Relaxed structures from a DFT study of N on O's site in Ga2O3 (C2/m); at a 3-fold site of O

They can include metastable forms, forms that only their symmetry keeps from distorting, and reference structures, such as a clean host or a free molecule. Many lattices were held, and may come from another functional. Learned potentials proposed many of the starting structures, and made any amorphous part.

A supercell with the defect (32 Ga, 1 N and 47 O atoms, charge +2, net moment 1 μB), relaxed in r2SCAN:
80
Lattice="-7.5171 -1.5199 5.6388 -6.1283 7.5996 -0.0022 -4.7395 -7.5996 -5.6432" pbc="T T T"
O -8.846 -2.974 -5.23
Ga -6.954 -6.084 -4.575
Ga -6.929 -3.003 -4.561
O -5.037 -6.093 -4.278
O -11.171 -1.509 -4.258
Ga -4.032 -4.572 -4.009
Ga -10.149 -0.003 -3.968
Ga -10.191 -3.022 -3.922
O -7.324 -4.554 -3.476
O -7.372 -7.579 -3.407
O -7.311 -1.511 -3.394
O -9.682 -6.087 -2.251
O -9.662 -3.043 -2.166
O -3.551 -1.604 -2.189
O -9.623 -0.023 -2.22
O -9.684 3.034 -2.235
Ga -6.797 -4.58 -1.721
Ga -12.966 -0.002 -1.665
Ga -6.802 1.528 -1.691
Ga -12.961 -3.028 -1.637
Ga -6.809 -1.505 -1.629
O -11.961 -4.55 -1.377
O -11.95 -1.513 -1.374
O -5.78 0.02 -1.397
O -11.945 1.505 -1.39
O -5.785 3.048 -1.442
O -5.856 -3.049 -1.347
Ga -10.025 -7.588 -1.067
Ga -10.066 -4.598 -1.085
Ga -10.044 -1.519 -1.053
Ga -10.034 1.524 -1.114
Ga -3.933 -3.086 -1.034
Ga -3.89 -0.096 -1.008
O -8.148 -4.63 -0.422
O -8.136 1.56 -0.393
O -8.151 4.558 -0.353
O -14.302 -3.05 -0.337
O -14.285 -0.009 -0.345
O -8.125 -1.519 -0.227
O -2.05 -0.031 -0.221
O -10.212 -6.072 0.325
O -16.362 -1.518 0.33
O -10.177 0.019 0.256
O -4.124 1.527 0.254
O -10.23 3.043 0.349
O -10.169 -2.998 0.405
O -4.112 -1.539 0.372
Ga -8.267 -3.21 0.851
Ga -8.333 0.139 0.952
Ga -14.464 1.472 1.038
Ga -8.324 3.096 1.031
Ga -14.481 -1.534 1.052
Ga -8.353 6.08 1.118
O -6.403 3.05 1.349
O -12.551 -4.573 1.355
O -6.464 -3.049 1.43
O -12.569 -1.555 1.355
O -6.482 -0.021 1.41
O -12.538 1.494 1.408
Ga -11.561 -0.034 1.476
Ga -5.443 1.507 1.63
Ga -11.549 -3.065 1.679
Ga -5.442 -1.529 1.672
Ga -11.538 3.026 1.685
O -8.681 -4.563 2.161
O -14.842 -0.011 2.198
O -8.701 1.584 2.169
O -8.707 4.566 2.232
O -9.304 -0.978 2.701
N -10.548 -0.542 3.059
O -11.064 6.086 3.427
O -11.089 3.034 3.47
Ga -8.23 1.546 3.945
Ga -14.37 3.047 3.944
Ga -8.183 -1.476 4.237
O -13.367 4.586 4.19
O -7.198 0.04 4.251
Ga -11.434 4.6 4.588
Ga -11.498 1.674 4.783
O -9.596 1.472 5.229

A supercell with the defect (32 Ga, 1 N and 47 O atoms, charge +2, net moment 1 μB), relaxed in HSE06:
80
Lattice="-7.5171 -1.5199 5.6388 -6.1283 7.5996 -0.0022 -4.7395 -7.5996 -5.6432" pbc="T T T"
O -8.842 -2.974 -5.216
Ga -6.951 -6.083 -4.569
Ga -6.921 -2.998 -4.557
O -5.031 -6.093 -4.284
O -11.168 -1.508 -4.263
Ga -10.154 -0.003 -3.974
Ga -10.2 -3.021 -3.925
O -7.292 -4.551 -3.474
O -7.347 -7.576 -3.399
O -7.285 -1.51 -3.391
O -9.708 -6.089 -2.255
O -9.693 -3.046 -2.168
O -3.578 -1.609 -2.186
O -9.649 -0.026 -2.225
O -9.712 3.03 -2.24
Ga -6.788 -4.58 -1.718
Ga -12.96 -0.002 -1.657
Ga -6.79 1.531 -1.691
Ga -12.956 -3.031 -1.633
Ga -6.797 -1.504 -1.628
O -11.971 -4.556 -1.375
O -11.957 -1.514 -1.368
O -5.782 0.022 -1.392
O -11.949 1.505 -1.384
O -5.785 3.051 -1.435
O -5.859 -3.05 -1.341
Ga -10.03 -7.587 -1.071
Ga -10.074 -4.603 -1.091
Ga -10.049 -1.522 -1.055
Ga -10.037 1.52 -1.125
Ga -3.933 -3.091 -1.036
Ga -3.893 -0.1 -1.005
O -8.15 -4.629 -0.435
O -14.289 -0.007 -0.353
O -8.136 1.558 -0.411
O -8.154 4.553 -0.365
O -14.304 -3.05 -0.345
O -8.122 -1.522 -0.239
O -2.055 -0.029 -0.217
O -10.209 -6.072 0.332
O -16.359 -1.52 0.338
O -10.17 0.016 0.259
O -4.124 1.533 0.267
O -10.162 -2.997 0.416
O -4.111 -1.535 0.385
O -10.227 3.046 0.359
Ga -8.262 -3.22 0.838
Ga -8.325 0.15 0.933
Ga -14.459 1.467 1.04
Ga -8.323 3.103 1.031
Ga -14.474 -1.536 1.054
Ga -8.353 6.086 1.127
O -12.543 -4.569 1.349
O -12.561 -1.555 1.348
O -6.4 3.051 1.344
O -6.463 -3.051 1.425
O -6.481 -0.02 1.403
O -12.525 1.487 1.407
Ga -11.554 -0.039 1.473
Ga -11.555 -6.091 1.624
Ga -5.452 1.508 1.627
Ga -11.548 -3.063 1.68
Ga -5.453 -1.53 1.667
Ga -11.543 3.024 1.685
O -8.654 -4.569 2.159
O -14.815 -0.014 2.2
O -8.676 1.583 2.161
O -8.681 4.571 2.235
O -9.315 -0.968 2.722
N -10.551 -0.558 3.056
O -11.09 6.09 3.423
O -11.115 3.041 3.471
Ga -8.233 1.542 3.94
Ga -14.363 3.05 3.944
O -13.379 4.593 4.194
Ga -8.189 -1.472 4.25
O -7.208 0.039 4.257
Ga -11.437 4.607 4.583
Ga -11.501 1.686 4.797
O -9.602 1.472 5.216

A supercell with the defect (32 Ga, 1 N and 47 O atoms, charge +2, net moment 1 μB), relaxed in PBEsol:
80
Lattice="-7.5171 -1.5199 5.6388 -6.1283 7.5996 -0.0022 -4.7395 -7.5996 -5.6432" pbc="T T T"
O -8.845 -2.977 -5.233
Ga -6.954 -6.085 -4.565
Ga -6.926 -3.005 -4.561
O -5.034 -6.094 -4.279
O -11.169 -1.509 -4.262
Ga -4.032 -4.572 -4.009
Ga -10.148 -0.004 -3.966
Ga -10.191 -3.022 -3.924
O -7.328 -4.553 -3.474
O -7.379 -7.579 -3.401
O -7.319 -1.514 -3.395
O -9.677 -6.087 -2.252
O -9.66 -3.044 -2.167
O -3.542 -1.605 -2.19
O -9.617 -0.024 -2.219
O -9.679 3.034 -2.237
Ga -6.794 -4.58 -1.722
Ga -12.963 -0.002 -1.66
Ga -6.799 1.529 -1.694
Ga -12.961 -3.03 -1.639
Ga -6.808 -1.505 -1.633
O -11.966 -4.553 -1.379
O -11.953 -1.515 -1.376
O -5.785 0.02 -1.397
O -11.946 1.506 -1.389
O -5.786 3.049 -1.444
O -5.857 -3.048 -1.347
Ga -10.023 -7.588 -1.073
Ga -10.069 -4.598 -1.09
Ga -10.048 -1.521 -1.054
Ga -10.035 1.523 -1.12
Ga -3.933 -3.085 -1.037
Ga -3.893 -0.09 -1.015
O -8.148 -4.632 -0.425
O -8.135 1.562 -0.397
O -8.151 4.559 -0.353
O -14.301 -3.051 -0.338
O -14.286 -0.01 -0.344
O -8.122 -1.52 -0.227
O -2.052 -0.03 -0.211
O -10.212 -6.072 0.323
O -16.364 -1.519 0.328
O -10.177 0.015 0.258
O -4.125 1.528 0.258
O -10.229 3.041 0.347
O -10.167 -2.996 0.406
O -4.113 -1.537 0.369
Ga -8.261 -3.214 0.847
Ga -8.328 0.142 0.944
Ga -14.463 1.47 1.041
Ga -8.322 3.098 1.032
Ga -14.481 -1.536 1.056
Ga -8.355 6.082 1.126
O -6.402 3.051 1.349
O -12.547 -4.571 1.354
O -6.46 -3.052 1.43
O -12.568 -1.555 1.352
O -6.481 -0.02 1.41
O -12.536 1.491 1.41
Ga -11.559 -0.035 1.488
Ga -5.446 1.508 1.631
Ga -11.549 -3.063 1.681
Ga -5.445 -1.529 1.669
Ga -11.537 3.022 1.686
O -8.686 -4.564 2.159
O -14.851 -0.013 2.199
O -8.706 1.583 2.165
O -8.715 4.566 2.232
O -9.316 -0.958 2.726
N -10.556 -0.54 3.07
O -11.058 6.086 3.423
O -11.079 3.033 3.468
Ga -8.233 1.544 3.941
Ga -14.371 3.048 3.942
O -7.199 0.039 4.245
O -13.368 4.587 4.181
Ga -8.178 -1.477 4.259
Ga -11.433 4.599 4.582
Ga -11.496 1.67 4.779
O -9.593 1.471 5.232

A supercell with the defect (32 Ga, 1 N and 47 O atoms, charge +2, net moment 1 μB), relaxed in RPBE:
80
Lattice="-7.5171 -1.5199 5.6388 -6.1283 7.5996 -0.0022 -4.7395 -7.5996 -5.6432" pbc="T T T"
O -8.857 -2.979 -5.252
Ga -6.958 -6.086 -4.563
Ga -6.939 -3.011 -4.557
O -5.039 -6.094 -4.265
O -11.174 -1.511 -4.247
Ga -4.024 -4.573 -4.003
Ga -10.141 -0.005 -3.958
Ga -10.18 -3.023 -3.919
O -7.384 -4.557 -3.469
O -7.425 -7.581 -3.404
O -7.369 -1.517 -3.391
O -9.627 -6.083 -2.255
O -9.605 -3.039 -2.171
O -3.494 -1.603 -2.198
O -9.568 -0.023 -2.219
O -9.627 3.039 -2.24
Ga -6.806 -4.578 -1.725
Ga -12.97 0 -1.67
Ga -6.808 1.526 -1.696
Ga -12.969 -3.027 -1.643
Ga -6.826 -1.505 -1.633
O -5.78 3.046 -1.466
O -11.955 -4.547 -1.388
O -5.855 -3.046 -1.36
O -11.947 -1.513 -1.391
O -5.783 0.015 -1.413
O -11.939 1.508 -1.406
Ga -10.011 -7.589 -1.08
Ga -10.056 -4.591 -1.091
Ga -10.041 -1.519 -1.057
Ga -10.025 1.527 -1.122
Ga -3.929 -3.081 -1.043
Ga -3.887 -0.09 -1.023
O -8.137 -4.629 -0.404
O -8.124 1.564 -0.378
O -14.292 -3.052 -0.326
O -14.273 -0.011 -0.333
O -8.141 4.564 -0.337
O -8.118 -1.516 -0.206
O -2.038 -0.033 -0.216
O -4.132 1.521 0.237
O -10.223 -6.072 0.313
O -16.377 -1.519 0.316
O -10.192 0.021 0.254
O -10.239 3.039 0.333
O -10.181 -2.994 0.396
O -4.124 -1.54 0.356
Ga -8.274 -3.2 0.874
Ga -8.339 0.135 0.968
Ga -14.476 1.477 1.05
Ga -8.328 3.093 1.04
Ga -14.494 -1.535 1.064
Ga -8.362 6.076 1.128
O -12.559 -4.576 1.369
O -6.466 -3.05 1.45
O -12.579 -1.553 1.371
O -6.483 -0.017 1.428
O -12.551 1.501 1.423
O -6.405 3.049 1.362
Ga -11.569 -0.026 1.491
Ga -5.432 1.507 1.634
Ga -11.55 -3.065 1.683
Ga -5.438 -1.528 1.674
Ga -11.528 3.025 1.686
O -8.744 -4.554 2.171
O -14.902 -0.009 2.204
O -8.756 1.583 2.178
O -8.765 4.562 2.237
O -9.312 -0.989 2.692
N -10.541 -0.519 3.069
O -11.008 6.081 3.42
O -11.024 3.021 3.459
Ga -8.232 1.549 3.944
Ga -14.38 3.044 3.944
Ga -8.167 -1.484 4.244
O -7.189 0.039 4.227
O -13.354 4.577 4.162
Ga -11.423 4.591 4.574
Ga -11.486 1.657 4.757
O -9.581 1.468 5.245
